Relaxed structures: SrNb5O8

One point defect at a time was put into SrNb5O8: O vacancy (site 1 of 2); O vacancy (site 2 of 2); B interstitial. The perfect cell has 28 atoms. Its lattice was held, and the atoms relaxed.

SrNb5O8 (P4/m), relaxed in r2SCAN:
{"group": "P4/m", "cell": {"a": 6.565, "c": 4.105}, "sites": [["Nb", "1c", 0.5, 0.5, 0], ["Nb", "4k", 0.2101, 0.3992, 0.5], ["O", "4j", 0.2016, 0.3828, 0], ["O", "4k", 0.0977, 0.7039, 0.5], ["Sr", "1a", 0, 0, 0]]}

SrNb5O8 (P4/m), relaxed in PBEsol:
{"group": "P4/m", "cell": {"a": 6.522, "c": 4.089}, "sites": [["Nb", "1c", 0.5, 0.5, 0], ["Nb", "4k", 0.208, 0.4, 0.5], ["O", "4j", 0.2005, 0.384, 0], ["O", "4k", 0.0983, 0.7062, 0.5], ["Sr", "1a", 0, 0, 0]]}

A neutral O vacancy (site 1 of 2) in SrNb5O8 (P4/m), 28-atom cell, relaxed in r2SCAN:
27
Lattice="6.5647 0 4.1053 0 6.5647 4.1053 0 -6.5647 4.1053" pbc="T T T"
O 1.92 0.653 2.031
O 0.642 -1.957 2.073
O 2.528 -1.307 4.105
Sr 0.003 -0.022 4.105
O 4.022 1.324 4.105
O 1.334 2.502 4.105
Nb 3.275 3.284 4.105
Nb 3.933 -5.169 6.144
O 0.642 -1.957 6.137
O 5.942 1.953 6.089
Nb 1.367 2.621 6.147
Nb 5.188 3.945 6.139
Nb 1.367 -3.944 6.169
Nb 5.188 -2.619 6.177
Nb 2.623 -1.38 6.152
O 4.62 -0.636 6.166
O 1.92 0.653 6.18
Nb 3.933 1.396 6.172
Nb 2.623 5.184 6.164
O 5.241 -2.508 8.211
O 2.497 -1.328 8.211
O 4.113 1.341 8.211
Nb 3.334 3.308 8.211
O 5.285 4.071 8.211
Sr 6.488 6.449 8.211
O 4.62 -0.636 10.255
O 5.942 1.953 10.332

A neutral O vacancy (site 1 of 2) in SrNb5O8 (P4/m), 28-atom cell, relaxed in PBEsol:
27
Lattice="6.5221 0 4.0886 0 6.5221 4.0886 0 -6.5221 4.0886" pbc="T T T"
O 1.897 0.652 2.019
O 0.641 -1.928 2.068
O 2.524 -1.293 4.089
Sr 0.003 -0.019 4.089
O 3.99 1.307 4.089
O 1.313 2.482 4.089
Nb 3.247 3.26 4.089
Nb 3.904 -5.152 6.12
Nb 1.348 -3.911 6.138
Nb 5.167 -2.607 6.15
O 0.641 -1.928 6.109
Nb 2.608 -1.355 6.127
O 4.603 -0.636 6.148
Nb 3.904 1.37 6.146
O 5.896 1.928 6.068
Nb 1.348 2.611 6.128
Nb 5.167 3.915 6.116
Nb 2.608 5.167 6.139
O 1.897 0.652 6.158
O 5.208 -2.505 8.177
O 2.487 -1.313 8.177
O 4.078 1.328 8.177
Nb 3.308 3.282 8.177
O 5.255 4.04 8.177
Sr 6.458 6.424 8.177
O 4.603 -0.636 10.206
O 5.896 1.928 10.286

A neutral O vacancy (site 2 of 2) in SrNb5O8 (P4/m), 28-atom cell, relaxed in r2SCAN:
27
Lattice="6.5647 0 4.1053 0 6.5647 4.1053 0 -6.5647 4.1053" pbc="T T T"
O 0.653 -1.947 2.053
O 1.952 0.602 2.053
O 1.319 -4.061 4.112
Nb 3.276 -3.287 4.108
O 2.497 -1.326 4.12
Sr 6.536 0.07 4.148
O 4.052 1.321 4.109
O 1.319 2.503 4.098
Nb 3.276 3.278 4.103
Nb 3.934 -5.199 6.158
Nb 1.376 -3.968 6.158
Nb 5.188 -2.618 6.158
Nb 2.632 -1.364 6.158
O 4.634 -0.639 6.158
O 1.917 0.642 6.158
Nb 3.943 1.388 6.158
O 5.93 1.918 6.158
Nb 1.368 2.616 6.158
Nb 5.241 3.946 6.158
Nb 2.627 5.169 6.158
O 5.255 -2.519 8.212
O 2.497 -1.326 8.196
Sr 6.536 0.07 8.168
O 4.052 1.321 8.207
O 5.255 4.046 8.21
O 4.651 -0.65 10.263
O 5.908 1.943 10.263

A neutral O vacancy (site 2 of 2) in SrNb5O8 (P4/m), 28-atom cell, relaxed in PBEsol:
27
Lattice="6.5221 0 4.0886 0 6.5221 4.0886 0 -6.5221 4.0886" pbc="T T T"
O 0.652 -1.923 2.044
O 1.924 0.604 2.044
O 1.305 -4.027 4.095
Nb 3.255 -3.264 4.089
O 2.489 -1.31 4.102
Sr 6.498 0.064 4.124
O 4.017 1.306 4.092
O 1.305 2.495 4.082
Nb 3.255 3.258 4.088
Nb 3.907 -5.177 6.133
Nb 1.362 -3.939 6.133
Nb 5.167 -2.605 6.133
Nb 2.616 -1.345 6.133
O 4.613 -0.639 6.133
O 1.891 0.64 6.133
Nb 3.916 1.364 6.133
O 5.887 1.907 6.133
Nb 1.346 2.602 6.133
Nb 5.21 3.92 6.133
Nb 2.616 5.151 6.133
Sr 6.498 0.064 8.142
O 5.225 -2.51 8.177
O 2.489 -1.31 8.164
O 4.017 1.306 8.174
O 5.225 4.012 8.177
O 4.637 -0.643 10.221
O 5.868 1.916 10.221

A neutral B interstitial in SrNb5O8 (P4/m), 28-atom cell, relaxed in r2SCAN:
{"group": "I4/m", "cell": {"a": 9.284, "c": 8.211}, "sites": [["B", "2a", 0, 0, 0], ["Nb", "4e", 0, 0, 0.2614], ["Nb", "8h", 0.0945, 0.8053, 0.5], ["Nb", "8h", 0.0974, 0.7978, 0], ["O", "8h", 0.0947, 0.3049, 0.5], ["O", "8h", 0.0966, 0.3047, 0], ["O", "16i", 0.0935, 0.7914, 0.2495], ["Sr", "4d", 0, 0.5, 0.25]]}

A neutral B interstitial in SrNb5O8 (P4/m), 28-atom cell, relaxed in PBEsol:
{"group": "I4/m", "cell": {"a": 9.224, "c": 8.177}, "sites": [["B", "2a", 0, 0, 0], ["Nb", "4e", 0, 0, 0.2605], ["Nb", "8h", 0.0965, 0.8041, 0.5], ["Nb", "8h", 0.0991, 0.7966, 0], ["O", "8h", 0.0926, 0.3059, 0.5], ["O", "8h", 0.0955, 0.3061, 0], ["O", "16i", 0.0951, 0.7918, 0.2496], ["Sr", "4d", 0, 0.5, 0.25]]}
